Relaxed structures: amorphous Zr64Hf16Al12Si8 oxynitride with 11% N

A learned potential made each cell by melting and quenching, and DFT then relaxed it at 0 K.

A cell of the glass, with its volume free (Al5Hf5N7O57Si3Zr22), relaxed in r2SCAN+rVV10:
99
Lattice="10.6971 0 0 0 10.6971 0 0 0 10.6971" pbc="T T T"
Al 0.812 1.21 0.055
Al 8.644 2.398 0.119
O 1.58 4.484 0.081
O 6.774 5.516 0.097
O 10.41 2.606 0.22
N 5.697 0.588 0.283
Zr 3.728 1.426 0.51
Zr 2.166 6.372 0.7
O 6.15 8.148 0.733
O 0.229 10.377 0.745
O 8.476 0.61 0.775
O 9.018 8.599 0.951
Al 8.096 4.818 1.155
O 9.882 5.285 1.157
O 3.31 10.163 1.302
O 1.865 1.909 1.423
Zr 5.457 6.275 1.464
N 7.864 3.094 1.647
O 3.715 7.466 1.643
N 0.879 7.61 1.728
Zr 0.851 3.57 1.845
Zr 6.668 1.509 2.044
Zr 4.994 9.304 2.017
O 4.603 2.115 2.282
Hf 9.51 10.232 2.287
O 7.637 6.111 2.411
Hf 9.651 7.037 2.355
O 2.066 5.096 2.512
Zr 1.923 9.168 2.54
O 5.227 4.907 2.988
O 6.26 10.382 3.142
O 10.501 2.836 3.282
O 0.526 10.43 3.411
O 8.526 0.775 3.523
O 5.692 7.604 3.52
O 9.255 8.661 3.553
O 3.688 9.367 3.718
O 6.597 2.321 3.932
Zr 4.6 3.232 4.048
O 10.318 5.989 4.01
Zr 8.771 2.788 4.221
Zr 1.673 6.017 4.324
O 1.337 8.105 4.311
Hf 6.551 5.864 4.477
O 8.152 4.622 4.572
Zr 7.066 0.286 5.04
O 3.389 6.758 4.991
Zr 10.628 9.357 5.117
N 2.856 4.012 5.169
Hf 4.67 8.349 5.165
N 5.575 4.276 5.553
O 5.188 1.378 5.685
O 10.198 3.495 5.843
O 7.863 6.715 5.848
Zr 9.545 5.494 5.978
O 6.362 9.3 6.018
O 8.808 9.982 5.97
N 7.981 1.826 6.12
O 5.497 6.786 6.143
O 10.016 7.645 6.203
O 1.021 5.682 6.378
Zr 4.012 5.421 6.536
O 0.354 1.327 6.589
Zr 1.58 3.279 6.633
O 1.081 9.348 6.747
Zr 6.344 2.99 6.912
Al 4.325 0.681 7.022
Hf 8.143 8.35 6.961
O 3.798 9.678 6.999
O 2.818 1.572 7.153
O 8.075 4.043 7.385
Zr 9.434 2.188 7.512
O 3.029 7.19 7.604
Zr 0.736 7.462 7.798
Zr 1.436 0.235 7.981
O 2.973 4.388 8.112
O 9.619 5.95 8.137
O 5.553 1.134 8.224
O 0.287 3.423 8.306
N 5.53 4.552 8.296
Si 3.426 8.613 8.263
O 9.675 8.646 8.494
O 7.145 7.421 8.617
Zr 7.382 5.38 8.816
O 2.02 9.061 8.96
O 10.378 0.686 9.067
O 7.264 9.931 9.242
O 7.781 1.796 9.269
Si 4.152 4.4 9.33
O 4.651 8.687 9.252
Si 6.512 0.726 9.51
O 0.967 6.62 9.643
O 2.238 0.975 9.746
Zr 10.591 4.804 9.7
Al 6.272 8.473 9.714
O 8.62 4.142 9.996
Zr 9.345 9.78 10.059
O 4.176 3.036 10.16
O 4.073 5.636 10.471

A cell of the glass, with its volume free (Al3Hf6N7O58Si3Zr23), relaxed in r2SCAN+rVV10:
100
Lattice="10.6815 0 0 0 10.6815 0 0 0 10.6815" pbc="T T T"
O 3.699 2.522 0.013
O 2.192 0.315 0.109
O 0.202 6.07 0.195
O 8.818 8.005 0.196
Hf 7.854 2.299 0.286
O 10.17 3.03 0.453
O 4.044 6.13 0.513
Zr 4.583 0.727 0.576
Zr 1.693 2.366 0.71
Zr 5.691 4.829 0.655
O 0.037 9.522 1.199
O 8.425 4.835 1.262
N 6.251 3.03 1.496
N 4.133 9.249 1.546
N 1.942 4.334 1.612
Zr 8.084 6.763 1.611
Zr 8.861 10.144 1.596
O 6.128 0.247 1.941
Zr 10.35 4.559 1.908
Zr 2.087 9.787 1.859
O 3.26 1.25 2.129
O 6.17 6.367 2.246
O 1.706 7.717 2.194
O 8.515 1.502 2.289
O 0.737 1.872 2.566
O 7.655 8.66 2.699
N 9.713 6.911 2.864
Zr 5.585 9.254 3.147
Zr 6.553 1.884 3.193
Al 2.688 5.087 3.154
Si 0.66 7.192 3.285
O 3.91 6.287 3.448
O 9.739 3.865 3.668
Si 5.485 6.149 3.741
O 9.509 10.267 3.688
O 1.814 10.363 3.736
O 1.114 5.687 3.787
Zr 2.545 1.94 3.855
Zr 9.802 1.717 4.042
O 3.227 3.827 4.207
O 5.952 4.685 4.195
O 4.843 1.987 4.355
Zr 9.083 8.446 4.386
O 6.368 10.627 4.42
O 5.987 7.476 4.595
O 0.526 8.197 4.576
O 4.161 9.332 4.71
O 7.83 2.363 4.775
O 0.852 2.669 5.021
Zr 10.49 4.789 5.457
Hf 2.12 9.341 5.509
O 2.892 0.98 5.626
Hf 4.971 3.669 5.652
Hf 4.915 0.367 5.838
O 9.36 6.493 5.758
O 9.738 1.202 6.069
O 2.789 7.423 6.225
O 9.074 8.835 6.393
O 4.719 5.8 6.478
Zr 4.778 7.993 6.474
O 1.253 5.217 6.575
Zr 1.189 1.645 6.774
O 5.67 1.969 6.804
Zr 7.889 2.566 6.824
O 3.346 3.711 6.827
O 6.689 4.226 6.806
Al 2.89 5.698 6.931
N 0.994 10.31 6.914
O 9.606 3.823 7.031
O 5.976 9.71 6.992
O 3.517 9.651 7.103
Si 9.12 7.319 7.182
Zr 9.645 10.455 7.783
O 7.907 0.907 7.894
N 7.72 6.82 7.936
Zr 6.115 5.626 8.155
O 2.647 1.45 8.292
O 10.318 7.358 8.297
O 10.574 1.725 8.477
O 5.004 7.465 8.451
O 3.088 5.502 8.697
O 8.261 9.268 8.741
Zr 3.459 3.327 8.829
Hf 2.336 10.194 8.772
Zr 6.532 10.391 8.868
Hf 10.227 3.536 9.057
O 8.215 3.333 9.28
O 0.315 9.855 9.251
O 5.337 4.198 9.446
Al 7.592 7.787 9.536
N 1.562 3.704 9.641
O 4.345 10.124 9.553
O 6.169 1.34 10.038
O 2.278 8.136 10.024
Zr 0.122 8.113 10.169
O 6.372 8.86 10.344
O 6.775 6.291 10.354
Zr 2.133 5.582 10.543
Zr 4.436 8.093 10.461
O 8.515 0.435 10.62

A cell of the glass, with its volume free (Al5Hf6N7O57Si2Zr22), relaxed in r2SCAN+rVV10:
99
Lattice="10.6014 0 0 0 10.6014 0 0 0 10.6014" pbc="T T T"
O 8.431 1.065 0.01
O 10.363 4.641 0.112
Zr 6.996 6.887 0.292
Hf 8.972 3.177 0.439
O 1.779 10.557 0.533
O 6.918 3.239 0.616
O 5.45 0.935 0.704
N 5.819 8.763 0.802
Zr 3.428 1.185 0.896
O 2.074 5.319 0.913
N 0.333 7.71 0.983
Zr 10.409 0.364 1.134
Zr 4.075 5.509 1.188
O 2.203 2.739 1.41
O 9.026 9.481 1.38
O 8.436 6.913 1.652
O 10.142 2.18 1.821
Zr 0.142 5.739 1.816
O 6.047 5.768 1.77
Hf 2.062 8.595 1.817
O 3.749 7.347 2.197
Zr 6.249 2.192 2.265
O 8.815 4.294 2.262
O 3.54 10.042 2.517
O 4.238 2.152 2.64
O 0.636 9.831 2.743
Hf 5.265 8.739 2.804
Zr 9.826 8.355 3.013
Al 2.477 3.299 3.073
O 3.511 4.779 3.137
O 8.041 1.618 3.227
O 0.883 4.194 3.215
Hf 7.471 5.589 3.247
O 1.348 7.24 3.248
N 5.999 0.05 3.384
O 6.353 3.794 3.6
O 9.523 6.327 3.646
Zr 9.86 2.965 3.701
O 6.523 7.499 3.831
Si 7.547 0.259 4
O 8.522 9.55 4.045
Zr 3.972 0.688 4.283
O 2.36 2.015 4.296
Zr 2.927 6.316 4.433
O 10.327 1.341 4.655
O 4.113 7.985 4.807
O 9.556 4.337 5.177
O 7.099 5.498 5.316
Al 10.11 6.147 5.321
O 10.05 8.015 5.396
O 2.59 10.274 5.413
O 5.039 1.941 5.457
O 7.769 0.487 5.612
Zr 5.635 3.918 5.68
N 4.27 5.499 5.85
O 1.277 6.06 5.766
Zr 5.897 7.085 5.845
Zr 1.184 1.151 5.995
O 5.282 10.065 6.078
Zr 8.949 9.426 6.244
N 7.083 2.917 6.807
Hf 6.322 1.027 6.93
O 7.686 7.931 6.943
Zr 3.698 9.229 6.876
O 2.003 2.578 6.99
Zr 8.79 3.896 7.049
O 10.014 2.348 7.114
O 9.533 5.925 7.151
O 10.537 10.373 7.224
O 4.667 7.478 7.443
O 4.514 3.278 7.723
O 6.151 5.14 7.766
Zr 0.956 6.454 7.804
O 2.085 8.129 7.812
N 2.839 0.182 8.076
Al 3.246 2.054 8.062
Zr 4.179 5.528 8.132
O 7.87 10.593 8.072
Al 8.514 7.067 8.32
Zr 9.512 1.158 8.648
N 2.124 5.112 8.68
O 5.976 1.43 8.899
O 10.162 7.621 8.885
O 8.432 3.189 9.035
O 5.151 9.458 9.011
Zr 6.257 3.468 9.088
Zr 1.61 9.635 9.108
O 7.865 5.857 9.458
O 7.956 8.424 9.747
O 3.016 2.257 9.78
O 10.289 10.069 9.798
O 0.165 2.165 9.961
O 4.818 6.813 10.008
Zr 6.776 10.397 10.068
Hf 1.601 3.74 10.218
O 4.675 4.397 10.159
Si 4.642 8.445 10.179
O 3.04 8.624 10.438
Al 9.63 8.461 10.474

A cell of the glass, with its volume free (Al4Hf6N8O58Si3Zr23), relaxed in r2SCAN+rVV10:
102
Lattice="10.7457 0 0 0 10.7457 0 0 0 10.7457" pbc="T T T"
N 3.393 5.921 0.072
O 10.474 6.408 0.055
O 8.368 4.93 0.216
O 3.742 2.458 0.418
Zr 1.396 10.067 0.443
O 1.562 4.131 0.486
O 5.567 4.402 0.451
N 3.34 10.683 0.507
O 0.328 1.02 0.836
Zr 8.364 6.891 0.753
O 8.44 0.416 0.891
Zr 7.224 3.543 1.348
Zr 3.593 4.266 1.271
Zr 10.478 4.826 1.422
O 9.326 2.943 1.455
Zr 2.684 7.183 1.485
O 9.421 8.719 1.479
O 4.326 8.367 1.592
O 6.236 9.779 1.753
Zr 4.428 1.195 1.894
N 6.738 7.075 1.932
O 6.451 1.755 2.135
Al 7.441 0.238 2.423
O 1.063 6.422 2.408
Si 5.739 8.317 2.373
O 1.483 9.107 2.388
N 9.311 6.163 2.587
O 3.762 5.747 2.784
O 3.671 2.997 2.938
Zr 10.164 1.746 2.993
Hf 10.465 7.903 2.966
O 0.625 3.715 3.114
O 7.363 4.329 3.097
O 8.969 0.161 3.486
N 3.677 0.54 3.748
Zr 7.535 6.444 3.846
O 1.107 1.015 3.882
O 5.576 8.055 4.005
O 6.635 10.602 4.128
Al 4.344 5.402 4.383
Zr 1.992 9.958 4.441
Hf 2.593 2.353 4.535
N 9.274 2.771 4.544
O 8.665 8.228 4.493
O 0.503 8.429 4.781
Hf 10.575 4.396 4.853
O 6.019 5.334 4.898
O 5.934 2.518 5.219
Zr 5.113 0.504 5.33
Zr 7.635 3.76 5.318
N 8.859 5.63 5.312
O 3.414 4.26 5.41
O 3.807 6.764 5.441
Hf 8.213 10.189 5.385
Si 4.819 8.066 5.507
N 3.832 9.417 5.727
O 0.994 2.982 5.84
O 0.8 5.918 5.911
O 3.647 1.765 6.168
Zr 9.893 7.294 6.183
O 9.632 0.566 6.251
O 1.451 10.501 6.323
O 6.04 7.928 6.549
Al 10.32 2.195 6.647
O 6.82 0.347 6.707
Zr 4.931 3.351 6.819
Zr 2.56 5.716 6.913
O 9.38 3.659 6.978
O 8.691 8.902 7.068
O 6.886 3.859 7.31
O 0.528 8.451 7.572
Zr 2.655 9.389 7.559
O 4.212 4.942 7.948
O 2.746 7.391 7.919
Zr 10.45 10.346 7.987
O 9.561 6.424 8.104
O 10.583 1.636 8.341
O 5.054 2.068 8.346
Hf 7.129 7.994 8.284
Zr 8.482 4.566 8.613
O 4.102 10.207 8.647
O 1.397 5.314 8.685
Hf 6.788 0.981 8.769
O 7.038 6.002 8.893
O 2.201 2.856 8.967
O 6.53 9.768 8.968
O 1.683 10.673 9.029
O 8.779 0.17 9.218
Zr 0.633 7.24 9.257
Zr 3.428 1.302 9.499
O 5.308 7.723 9.496
Si 1.254 3.968 9.611
Zr 5.014 5.763 9.648
O 7.837 2.657 9.657
O 10.361 3.767 9.767
O 10.513 9.302 9.915
O 8.112 8.287 10.073
Zr 9.647 1.802 10.282
O 5.614 0.785 10.443
Zr 5.012 9.548 10.435
O 1.978 8.163 10.542
Al 8.946 9.697 10.732

A cell of the glass, with its volume free (Al5Hf5N7O59Si3Zr23), relaxed in r2SCAN+rVV10:
102
Lattice="10.6441 0 0 0 10.6441 0 0 0 10.6441" pbc="T T T"
Hf 3.627 1.955 0.232
O 8.031 1.458 0.264
N 5.179 0.451 0.399
O 5.742 2.921 0.468
Al 9.12 2.916 0.499
Zr 8.988 8.464 0.59
O 8.216 4.43 0.673
O 2.154 5.962 0.692
Si 6.462 1.465 0.775
O 7.175 7.296 0.797
O 10.15 10.337 0.752
Zr 5.696 8.96 0.951
O 1.897 1.43 1.258
O 7.646 9.776 1.358
O 0.365 4.525 1.468
Zr 3.902 5.454 1.586
N 1.635 8.387 1.657
O 4.399 7.461 1.781
O 9.824 2.218 1.956
N 3.532 3.377 1.961
O 5.829 5.105 2.01
Zr 7.772 5.848 2.133
Zr 0.77 6.627 2.249
O 9.379 7.141 2.177
Zr 1.164 10.353 2.205
Zr 8.701 0.535 2.535
O 6.751 1.594 2.456
Hf 1.156 3.009 2.643
O 5.255 9.609 2.834
Zr 5.317 3.095 3.006
O 9.993 9.709 3.165
O 2.576 6.009 3.347
Zr 3.802 8.365 3.548
O 2.697 10.106 3.542
O 0.927 1.268 3.625
O 7.4 4.402 3.668
O 7.487 6.946 3.976
O 7.576 9.964 3.975
O 10.372 3.851 4.103
O 4.51 1.508 4.172
O 0.075 7.269 4.196
O 2.257 3.382 4.412
Zr 8.923 8.404 4.39
O 9.033 1.428 4.524
O 5.024 4.291 4.584
Al 6.318 5.669 4.633
O 4.859 6.755 4.676
Zr 5.928 0.125 4.757
Zr 2.55 1.091 4.856
Zr 8.519 3.317 4.982
Hf 3.321 5.156 5.198
O 4.781 9.275 5.269
O 2.698 7.856 5.435
Al 1.139 7.046 5.516
O 6.766 2.279 5.614
Al 0.71 3.717 5.6
O 1.027 10.272 5.625
O 1.329 5.36 5.899
O 9.013 9.598 6.038
Zr 10.064 0.768 6.207
O 1.207 2.098 6.232
O 7.133 5.284 6.179
Al 4.522 7.807 6.33
N 9.702 3.228 6.689
O 3.228 0.529 6.774
O 4.009 6.155 6.912
O 6.297 7.776 6.899
O 0.571 7.902 6.887
O 3.107 3.667 6.97
O 6.158 0.147 7.106
O 8.716 7.277 7.064
Si 7.29 6.497 7.241
Zr 1.917 9.42 7.252
Hf 6.327 2.391 7.572
O 3.788 8.772 7.719
Zr 7.699 9.37 7.762
O 8.695 0.662 7.925
O 0.703 0.468 8.041
Zr 2.421 1.961 7.975
O 5.432 4.12 8.216
Si 9.36 3.555 8.335
Hf 3.611 4.989 8.447
Zr 10.288 7.274 8.538
O 4.665 1.798 8.649
O 9.972 5.113 8.622
N 7.733 3.293 8.731
O 7.207 6.187 8.815
Zr 4.716 10.327 8.826
O 1.875 6.114 8.898
O 1.217 8.769 9.132
N 9.178 8.96 9.224
O 6.442 9.398 9.381
Zr 9.975 0.455 9.488
O 2.79 0.586 9.533
N 10.273 2.763 9.649
O 2.533 3.455 9.624
Zr 6.545 4.655 9.89
Zr 0.796 4.762 10.119
O 4.558 5.479 10.223
O 4.063 8.85 10.289
Zr 2.392 7.833 10.413
O 10.505 6.832 10.582

A cell of the glass, with its volume free (Al3Hf6N7O58Si3Zr23), relaxed in r2SCAN+rVV10:
100
Lattice="10.6447 0 0 0 10.6447 0 0 0 10.6447" pbc="T T T"
O 5.308 1.6 0.101
O 3.094 7.598 0.078
Zr 0.05 1.031 0.186
Hf 7.259 0.699 0.286
O 3.672 10.097 0.264
Zr 5.534 3.686 0.357
O 0.212 7.634 0.416
O 2.054 2.11 0.495
O 10.25 2.87 0.708
Zr 7.224 6.652 0.908
N 1.706 4.807 0.969
O 7.375 2.799 1.087
Hf 3.412 5.92 1.062
O 5.531 8.012 1.115
O 0.936 10.068 1.157
N 8.594 5.132 1.637
O 9.167 0.29 1.726
O 3.932 3.807 1.719
Zr 10.576 5.692 1.731
O 8.454 7.947 1.828
O 5.905 5.203 2.037
Zr 10.103 8.904 2.117
N 6.564 0.235 2.182
Zr 2.033 3.129 2.346
Zr 4.984 9.724 2.563
O 0.587 7.234 2.939
Zr 7.514 4.032 3.001
Al 8.109 0.704 3.124
O 3.492 6.133 3.067
O 3.54 0.979 3.184
O 0.41 4.287 3.326
Al 4.582 4.568 3.356
O 2.939 9.051 3.369
O 0.913 1.74 3.551
O 5.743 3.102 3.6
O 8.642 2.381 3.7
O 5.769 8.395 3.758
O 0.014 9.758 3.923
O 3.216 3.452 4.073
Zr 1.905 10.609 4.104
O 7.32 5.769 4.201
Al 4.57 1.957 4.342
Zr 2.133 7.315 4.25
O 8.064 10.372 4.626
Zr 10.441 2.969 4.738
O 9.084 7.596 4.8
O 5.378 0.348 4.889
O 4.762 5.227 5.042
Zr 5.64 7.079 5.203
Si 8.318 6.319 5.408
O 1.977 5.79 5.648
Si 6.773 10.429 5.607
O 9.187 4.912 5.677
O 3.816 7.794 5.814
O 2.711 0.376 5.933
N 1.361 8.414 5.878
Hf 10.065 9.022 5.87
O 4.538 2.577 6.101
O 1.37 3.003 6.106
Zr 3.196 4.239 6.106
O 10.632 0.481 6.503
O 9.219 2.666 6.544
N 6.148 9.116 6.497
O 7.17 0.963 6.717
N 7.126 6.532 6.663
Zr 4.161 9.677 6.676
Si 8.538 4.073 6.979
O 6.91 3.887 7.06
Zr 2.292 7.097 7.344
O 9.489 7.393 7.287
Zr 1.555 1.393 7.399
O 8.753 9.727 7.375
O 3.902 5.59 7.495
Hf 5.804 2.155 7.606
Zr 8.997 1.007 7.901
Zr 7.574 8.16 7.972
O 4.424 0.638 8.114
O 3.495 8.683 8.335
O 9.099 4.667 8.35
Zr 5.783 5.358 8.362
O 1.304 5.52 8.483
O 2.57 2.78 8.575
O 0.969 8.129 8.616
O 0.018 2.176 8.848
O 5.081 3.375 8.948
O 5.833 7.328 8.871
O 7.622 2.158 9.112
Zr 10.175 6.74 9.078
O 1.677 0.204 9.242
Zr 1.199 3.887 9.739
O 6.504 9.876 9.732
O 9.136 0.225 9.842
O 8.34 7.384 9.76
Zr 3.527 1.258 9.932
Hf 4.908 8.691 9.986
N 6.95 5.014 10.097
O 4.442 5.325 10.185
Hf 8.595 3.863 10.34
Zr 1.761 8.967 10.257
O 10.215 5.143 10.358
